Relaxed surfaces of Sc3Sb2Te (P-3m1)

Miller indices refer to the conventional cell with roughly a = 4.2 Å, c = 10.2 Å. A slab's termination, or an adsorbate's site, needn't be the most stable one. Unless it was free, the lattice is the bulk crystal's, which may come from another functional.

A (10-12) slab (10 Sb, 15 Sc and 5 Te atoms), relaxed in r2SCAN:
30
Lattice="4.1594 0 0 0 12.5038 0 0 0 26.8043" pbc="T T F"
Sb 0 0.014 7.342
Te 0 4.171 7.407
Sb 0 8.365 7.351
Sc 2.08 1.978 7.706
Sc 2.08 6.39 7.717
Sc 2.08 10.43 7.667
Sc 0 8.366 10.421
Sc 0 12.438 10.35
Te 2.08 2.102 10.522
Sc 0 4.275 10.483
Sb 2.08 6.287 10.502
Sb 2.08 10.431 10.48
Sc 2.08 10.36 13.336
Te 0 0.025 13.402
Sb 0 4.206 13.412
Sc 2.08 6.277 13.402
Sb 0 8.349 13.392
Sc 2.08 2.195 13.468
Sb 2.08 2.123 16.324
Sb 2.08 6.268 16.302
Sc 0 8.279 16.321
Te 2.08 10.453 16.283
Sc 0 4.189 16.383
Sc 0 0.117 16.454
Sc 2.08 2.125 19.137
Sc 2.08 6.165 19.088
Sc 2.08 10.576 19.098
Te 0 8.383 19.397
Sb 0 0.037 19.462
Sb 0 4.19 19.453

A (10-13) slab (20 Sb, 30 Sc and 10 Te atoms), relaxed in r2SCAN:
60
Lattice="8.3189 0 0 2.0797 14.8736 0 0 0 27.2753" pbc="T T F"
Te 8.322 3.856 7.351
Sc 1.831 5.912 8.148
Sc 6.49 5.909 8.147
Sb 4.161 7.626 8.106
Sb 8.318 7.979 8.143
Sc 2.177 9.708 8.922
Sc 6.142 9.711 8.924
Sb 8.321 11.742 8.94
Sb 4.157 11.814 8.922
Sc 2.05 13.6 9.727
Sc 6.268 13.584 9.732
Te 2.097 0.882 9.786
Te 6.222 0.895 9.78
Sc 8.325 3.043 10.227
Sc 4.154 2.857 10.618
Sb 2.119 4.963 10.769
Sb 6.201 4.958 10.768
Sc 4.161 7.04 11.145
Sc 8.319 7.074 11.109
Sb 2.084 9.051 11.665
Sb 6.236 9.051 11.665
Sc 4.16 11.059 11.834
Sc 8.319 11.07 11.83
Te 2.081 13.132 12.503
Te 6.238 13.136 12.512
Sc 2.06 0.416 12.788
Sc 6.258 0.413 12.788
Sb 8.318 2.389 13.165
Sb 4.16 2.351 13.342
Sc 2.08 4.405 13.638
Sc 6.239 4.405 13.638
Sb 8.318 6.458 13.934
Sb 4.16 6.421 14.11
Sc 2.099 8.393 14.487
Sc 6.22 8.396 14.487
Te 8.32 10.547 14.763
Te 4.158 10.551 14.772
Sc 2.079 12.624 15.441
Sc 6.239 12.613 15.446
Sb 4.156 14.632 15.611
Sb 8.322 14.632 15.611
Sc 8.318 1.769 16.131
Sc 4.159 1.735 16.166
Sb 2.04 3.847 16.506
Sb 6.277 3.851 16.507
Sc 8.325 5.952 16.657
Sc 4.153 5.767 17.048
Te 2.062 7.928 17.489
Te 6.256 7.914 17.495
Sc 4.19 10.083 17.548
Sc 8.29 10.099 17.543
Sb 6.237 11.941 18.335
Sb 2.082 11.869 18.353
Sc 4.062 13.975 18.353
Sc 8.416 13.972 18.352
Sb 4.16 0.83 19.132
Sc 2.329 2.898 19.128
Sc 5.988 2.901 19.128
Sb 8.318 1.183 19.169
Te 4.157 4.953 19.924

A (10-13) slab (10 Sb, 15 Sc and 5 Te atoms), relaxed in r2SCAN with the first 11 atoms held:
30
Lattice="4.1594 0 0 2.0797 14.8736 0 0 0 26.7823" pbc="T T F"
Sc 2.08 8.414 11.414
Te 4.159 10.533 11.907
Sc 2.08 12.652 12.4
Sb 4.159 14.627 12.742
Sc 4.159 1.788 13.145
Sb 2.08 3.821 13.548
Sc 4.159 5.797 13.889
Te 2.08 7.916 14.382
Sc 4.159 10.035 14.875
Sb 2.08 12.01 15.217
Sc 4.159 14.044 15.62
Sb 2.08 5.236 7.575
Sc 4.159 3.423 7.704
Sc 4.159 7.161 8.386
Sb 2.08 9.173 8.452
Sc 4.159 11.012 9.158
Te 2.08 13.176 9.267
Sc 2.08 0.294 9.999
Sb 4.159 2.316 10.242
Sc 2.08 4.41 10.638
Sb 4.159 6.434 11.107
Sb 4.159 1.223 15.957
Sc 2.08 3.204 16.521
Te 4.159 5.36 16.921
Sc 2.08 7.496 17.153
Sb 4.159 9.359 17.831
Sc 2.08 11.472 17.977
Sb 4.159 13.389 18.604
Sc 4.159 0.6 18.708
Te 2.08 2.508 19.311

A (10-11) slab (20 Sb, 30 Sc and 10 Te atoms), relaxed in r2SCAN:
60
Lattice="8.3189 0 0 2.0797 10.8359 0 0 0 31.8866" pbc="T T F"
Te 8.328 4.472 7.357
Sc 1.817 2.51 8.336
Sc 6.509 2.516 8.337
Sb 4.163 0.828 8.352
Sb 8.319 0.453 8.461
Sc 8.22 9.63 9.341
Sc 4.257 9.637 9.367
Sb 2.095 7.648 9.55
Sb 6.223 7.567 9.528
Sc 8.355 5.729 10.089
Sc 4.126 5.886 10.476
Te 2.113 3.656 10.911
Te 6.207 3.669 10.906
Sc 4.164 1.484 11.277
Sc 8.318 1.493 11.341
Sb 8.315 10.448 12.042
Sb 4.165 10.456 12.064
Sc 2.07 8.425 12.482
Sc 6.249 8.431 12.471
Sb 8.317 6.418 13.006
Sb 4.161 6.48 13.209
Sc 2.063 4.546 13.762
Sc 6.254 4.548 13.772
Te 4.161 2.422 14.203
Te 8.317 2.418 14.21
Sc 2.081 0.339 14.846
Sc 6.239 0.336 14.818
Sb 2.081 9.225 15.332
Sb 6.239 9.221 15.33
Sc 8.321 7.226 15.864
Sc 4.157 7.261 16.023
Sb 2.079 5.262 16.555
Sb 6.24 5.266 16.556
Sc 8.318 3.312 17.041
Sc 4.16 3.315 17.069
Te 2.081 1.233 17.676
Te 6.237 1.229 17.684
Sc 2.096 9.941 18.124
Sc 6.225 9.939 18.115
Sb 8.318 8.007 18.678
Sb 4.162 8.069 18.88
Sc 2.089 6.062 19.404
Sc 6.23 6.056 19.415
Sb 4.163 4.039 19.845
Sb 8.313 4.031 19.822
Sc 2.08 2.158 20.545
Sc 6.234 2.167 20.609
Te 6.271 10.818 20.981
Te 10.365 10.831 20.975
Sc 8.352 8.601 21.41
Sc 4.123 8.758 21.797
Sb 2.065 6.839 22.337
Sb 6.255 6.92 22.359
Sc 8.221 4.85 22.519
Sc 4.258 4.857 22.546
Sb 2.079 3.198 23.425
Sc 3.889 1.135 23.549
Sb 6.236 2.823 23.534
Sc 0.263 1.141 23.551
Te 4.151 10.015 24.53
